Relaxed structures from a DFT study of CHNH adsorbed on Mo(321)

They can include metastable forms and reference structures, such as a clean host or a free molecule. Learned potentials proposed many of the starting structures, and made any amorphous part.

A slab (CH2Mo66N), relaxed in rev-vdW-DF2 with the first 30 atoms held:
70
Lattice="9.9571 0 0 -1.9914 11.1768 0 0 0 25" pbc="T T F"
Mo 0 0 6
Mo 7.966 1.863 6
Mo 5.974 3.726 6
Mo 3.983 5.588 6
Mo 1.991 7.451 6
Mo 0 9.314 6
Mo 2.987 0.532 6.841
Mo 0.996 2.395 6.841
Mo 8.961 4.258 6.841
Mo 6.97 6.121 6.841
Mo 4.978 7.983 6.841
Mo 2.987 9.846 6.841
Mo 5.974 1.065 7.683
Mo 3.983 2.927 7.683
Mo 1.991 4.79 7.683
Mo 0 6.653 7.683
Mo 7.966 8.516 7.683
Mo 5.974 10.379 7.683
Mo 8.961 1.597 8.525
Mo 6.97 3.46 8.525
Mo 4.978 5.322 8.525
Mo 2.987 7.185 8.525
Mo 0.996 9.048 8.525
Mo -0.996 10.911 8.525
Mo 3.983 0.266 9.366
Mo 1.991 2.129 9.366
Mo 0 3.992 9.366
Mo 7.966 5.854 9.366
Mo 5.974 7.717 9.366
Mo 3.983 9.58 9.366
Mo 6.99 0.79 10.216
Mo 5 2.646 10.226
Mo 3.009 4.518 10.214
Mo 1.018 6.381 10.213
Mo -0.975 8.247 10.219
Mo 6.989 10.101 10.212
Mo 0.037 1.302 11.07
Mo 8.001 3.172 11.067
Mo 6.009 5.029 11.069
Mo 4.019 6.901 11.065
Mo 2.03 8.764 11.082
Mo 0.03 10.62 11.059
Mo 3.01 1.837 11.901
Mo 1.04 3.71 11.901
Mo -0.958 5.561 11.898
Mo 7.009 7.423 11.904
Mo 5.024 9.3 11.909
Mo 3.026 11.157 11.928
Mo 8.025 0.536 12.764
Mo 5.995 2.371 12.79
Mo 4.012 4.243 12.77
Mo 2.013 6.118 12.77
Mo 0.018 7.968 12.756
Mo 8 9.833 12.771
Mo 0.973 1.105 13.478
Mo 8.93 2.962 13.49
Mo 6.937 4.79 13.486
Mo 4.963 6.689 13.48
Mo 2.978 8.529 13.546
Mo 0.926 10.365 13.547
Mo 3.912 1.619 14.244
Mo 1.998 3.44 14.232
Mo -0.031 5.293 14.212
Mo 7.956 7.145 14.209
Mo 5.976 9.041 14.224
Mo 4.017 10.865 14.249
C 2.322 9.659 15.265
N 2.111 11.041 15.511
H 2.194 9.03 16.162
H 3.845 0.058 16.488

A slab (CH2Mo66N), relaxed in rev-vdW-DF2 with the first 30 atoms held:
70
Lattice="9.9571 0 0 -1.9914 11.1768 0 0 0 25" pbc="T T F"
Mo 0 0 6
Mo 7.966 1.863 6
Mo 5.974 3.726 6
Mo 3.983 5.588 6
Mo 1.991 7.451 6
Mo 0 9.314 6
Mo 2.987 0.532 6.841
Mo 0.996 2.395 6.841
Mo 8.961 4.258 6.841
Mo 6.97 6.121 6.841
Mo 4.978 7.983 6.841
Mo 2.987 9.846 6.841
Mo 5.974 1.065 7.683
Mo 3.983 2.927 7.683
Mo 1.991 4.79 7.683
Mo 0 6.653 7.683
Mo 7.966 8.516 7.683
Mo 5.974 10.379 7.683
Mo 8.961 1.597 8.525
Mo 6.97 3.46 8.525
Mo 4.978 5.322 8.525
Mo 2.987 7.185 8.525
Mo 0.996 9.048 8.525
Mo -0.996 10.911 8.525
Mo 3.983 0.266 9.366
Mo 1.991 2.129 9.366
Mo 0 3.992 9.366
Mo 7.966 5.854 9.366
Mo 5.974 7.717 9.366
Mo 3.983 9.58 9.366
Mo 6.992 0.799 10.216
Mo 4.999 2.658 10.213
Mo 3.001 4.518 10.212
Mo 1.011 6.377 10.219
Mo -0.978 8.234 10.227
Mo 6.99 10.109 10.21
Mo 5.997 5.032 11.03
Mo 0.038 1.31 11.073
Mo 8.001 3.177 11.076
Mo 4.016 6.898 11.069
Mo 2.029 8.757 11.067
Mo 0.035 10.616 11.07
Mo 3.029 1.843 11.909
Mo 1.04 3.703 11.893
Mo -0.975 5.58 11.93
Mo 6.973 7.436 11.885
Mo 5.018 9.309 11.898
Mo 3.023 11.154 11.899
Mo 7.988 0.521 12.77
Mo 6.003 2.396 12.765
Mo 4.024 4.256 12.757
Mo 2.035 6.104 12.772
Mo 0.007 7.957 12.789
Mo 7.996 9.812 12.774
Mo 0.974 1.092 13.485
Mo 8.971 2.927 13.504
Mo 6.949 4.809 13.532
Mo 4.977 6.701 13.458
Mo 2.956 8.563 13.484
Mo 0.967 10.383 13.475
Mo 3.974 1.564 14.208
Mo 1.957 3.468 14.236
Mo 6.005 9.029 14.245
Mo 3.953 10.897 14.216
Mo 0.025 5.22 14.277
Mo 7.891 7.276 14.352
C 7.842 5.139 15.415
N 8.817 6.045 15.85
H 7.304 4.58 16.201
H -0.992 6.165 16.856

A slab (CH2Mo66N), relaxed in rev-vdW-DF2 with the first 30 atoms held:
70
Lattice="9.9571 0 0 -1.9914 11.1768 0 0 0 25" pbc="T T F"
Mo 0 0 6
Mo 7.966 1.863 6
Mo 5.974 3.726 6
Mo 3.983 5.588 6
Mo 1.991 7.451 6
Mo 0 9.314 6
Mo 2.987 0.532 6.841
Mo 0.996 2.395 6.841
Mo 8.961 4.258 6.841
Mo 6.97 6.121 6.841
Mo 4.978 7.983 6.841
Mo 2.987 9.846 6.841
Mo 5.974 1.065 7.683
Mo 3.983 2.927 7.683
Mo 1.991 4.79 7.683
Mo 0 6.653 7.683
Mo 7.966 8.516 7.683
Mo 5.974 10.379 7.683
Mo 8.961 1.597 8.525
Mo 6.97 3.46 8.525
Mo 4.978 5.322 8.525
Mo 2.987 7.185 8.525
Mo 0.996 9.048 8.525
Mo -0.996 10.911 8.525
Mo 3.983 0.266 9.366
Mo 1.991 2.129 9.366
Mo 0 3.992 9.366
Mo 7.966 5.854 9.366
Mo 5.974 7.717 9.366
Mo 3.983 9.58 9.366
Mo 6.993 0.793 10.214
Mo 4.998 2.656 10.218
Mo 3.006 4.515 10.21
Mo 1.017 6.377 10.217
Mo -0.975 8.235 10.226
Mo 6.991 10.107 10.214
Mo 0.035 1.317 11.066
Mo 8.003 3.177 11.085
Mo 6.003 5.032 11.051
Mo 4.023 6.89 11.072
Mo 2.026 8.759 11.067
Mo 0.033 10.617 11.071
Mo 3.023 1.834 11.903
Mo 1.04 3.71 11.909
Mo -0.96 5.566 11.924
Mo 6.994 7.428 11.903
Mo 5.023 9.3 11.902
Mo 3.023 11.146 11.898
Mo 5.983 2.373 12.749
Mo 7.99 0.535 12.775
Mo 4.019 4.245 12.768
Mo 2.047 6.122 12.774
Mo 0.028 7.955 12.785
Mo 7.992 9.842 12.768
Mo 0.975 1.11 13.49
Mo 8.96 2.932 13.538
Mo 6.893 4.797 13.544
Mo 4.964 6.69 13.483
Mo 2.953 8.549 13.489
Mo 0.96 10.379 13.486
Mo 3.973 1.553 14.21
Mo 2.011 3.45 14.223
Mo 0.018 5.284 14.238
Mo 5.974 9.041 14.228
Mo 3.948 10.883 14.214
Mo 7.917 7.205 14.26
N 8.261 4.048 15.258
C 8.029 5.427 15.484
H 8.088 3.456 16.082
H 7.698 5.641 16.515

A slab (CH2Mo66N), relaxed in rev-vdW-DF2 with the first 30 atoms held:
70
Lattice="9.9571 0 0 -1.9914 11.1768 0 0 0 25" pbc="T T F"
Mo 0 0 6
Mo 7.966 1.863 6
Mo 5.974 3.726 6
Mo 3.983 5.588 6
Mo 1.991 7.451 6
Mo 0 9.314 6
Mo 2.987 0.532 6.841
Mo 0.996 2.395 6.841
Mo 8.961 4.258 6.841
Mo 6.97 6.121 6.841
Mo 4.978 7.983 6.841
Mo 2.987 9.846 6.841
Mo 5.974 1.065 7.683
Mo 3.983 2.927 7.683
Mo 1.991 4.79 7.683
Mo 0 6.653 7.683
Mo 7.966 8.516 7.683
Mo 5.974 10.379 7.683
Mo 8.961 1.597 8.525
Mo 6.97 3.46 8.525
Mo 4.978 5.322 8.525
Mo 2.987 7.185 8.525
Mo 0.996 9.048 8.525
Mo -0.996 10.911 8.525
Mo 3.983 0.266 9.366
Mo 1.991 2.129 9.366
Mo 0 3.992 9.366
Mo 7.966 5.854 9.366
Mo 5.974 7.717 9.366
Mo 3.983 9.58 9.366
Mo 6.988 0.791 10.214
Mo 4.999 2.655 10.214
Mo 3.009 4.516 10.209
Mo 1.012 6.381 10.232
Mo -0.97 8.24 10.222
Mo 6.986 10.102 10.217
Mo 0.035 1.307 11.063
Mo 8.003 3.167 11.072
Mo 6.017 5.029 11.071
Mo 4.019 6.907 11.074
Mo 2.031 8.75 11.08
Mo 0.032 10.624 11.067
Mo 3.027 1.855 11.9
Mo 1.031 3.681 11.892
Mo -0.966 5.569 11.924
Mo 6.995 7.443 11.895
Mo 5.018 9.306 11.905
Mo 3.022 11.153 11.908
Mo 7.981 0.536 12.776
Mo 5.991 2.386 12.767
Mo 4.015 4.256 12.774
Mo 2.035 6.071 12.773
Mo 0.024 8.018 12.793
Mo 7.984 9.838 12.765
Mo 0.956 1.101 13.496
Mo 8.925 2.907 13.498
Mo 6.987 4.808 13.49
Mo 4.988 6.678 13.473
Mo 2.925 8.537 13.542
Mo 0.967 10.484 13.468
Mo 3.967 1.603 14.23
Mo 1.957 3.41 14.239
Mo 0.076 5.272 14.244
Mo 7.895 7.24 14.235
Mo 5.946 9.012 14.232
Mo 3.941 10.887 14.219
C 1.314 7.197 14.57
N -0.05 7.295 15.084
H 2.049 7.405 15.392
H -0.055 7.745 16.01

A slab (CH2Mo66N), relaxed in rev-vdW-DF2 with the first 30 atoms held:
70
Lattice="9.9571 0 0 -1.9914 11.1768 0 0 0 25" pbc="T T F"
Mo 0 0 6
Mo 7.966 1.863 6
Mo 5.974 3.726 6
Mo 3.983 5.588 6
Mo 1.991 7.451 6
Mo 0 9.314 6
Mo 2.987 0.532 6.841
Mo 0.996 2.395 6.841
Mo 8.961 4.258 6.841
Mo 6.97 6.121 6.841
Mo 4.978 7.983 6.841
Mo 2.987 9.846 6.841
Mo 5.974 1.065 7.683
Mo 3.983 2.927 7.683
Mo 1.991 4.79 7.683
Mo 0 6.653 7.683
Mo 7.966 8.516 7.683
Mo 5.974 10.379 7.683
Mo 8.961 1.597 8.525
Mo 6.97 3.46 8.525
Mo 4.978 5.322 8.525
Mo 2.987 7.185 8.525
Mo 0.996 9.048 8.525
Mo -0.996 10.911 8.525
Mo 3.983 0.266 9.366
Mo 1.991 2.129 9.366
Mo 0 3.992 9.366
Mo 7.966 5.854 9.366
Mo 5.974 7.717 9.366
Mo 3.983 9.58 9.366
Mo 6.971 0.795 10.172
Mo 4.995 2.654 10.217
Mo 3.006 4.519 10.217
Mo 1.017 6.38 10.22
Mo -0.972 8.246 10.219
Mo 6.988 10.106 10.217
Mo 0.045 1.301 11.057
Mo 8.001 3.169 11.069
Mo 6.008 5.03 11.067
Mo 4.02 6.892 11.075
Mo 2.034 8.76 11.078
Mo 0.039 10.631 11.082
Mo 3.029 1.849 11.909
Mo 1.028 3.692 11.912
Mo -0.958 5.568 11.907
Mo 7.011 7.409 11.893
Mo 5.003 9.298 11.917
Mo 3.016 11.172 11.892
Mo 7.975 0.543 12.699
Mo 5.994 2.365 12.77
Mo 3.996 4.252 12.778
Mo 2.011 6.102 12.77
Mo 0.032 7.974 12.784
Mo 8 9.799 12.784
Mo 0.894 1.063 13.542
Mo 8.912 2.995 13.492
Mo 6.926 4.815 13.491
Mo 4.947 6.642 13.49
Mo 3.012 8.557 13.499
Mo 1.019 10.411 13.488
Mo 3.979 1.55 14.237
Mo 1.947 3.429 14.219
Mo -0.022 5.298 14.222
Mo 7.926 7.156 14.24
Mo 6.052 9.036 14.234
Mo 3.967 10.956 14.323
C 8.966 0.061 14.581
H 9.874 0.303 15.239
N 5.872 10.841 15.41
H 6.026 10.89 16.426
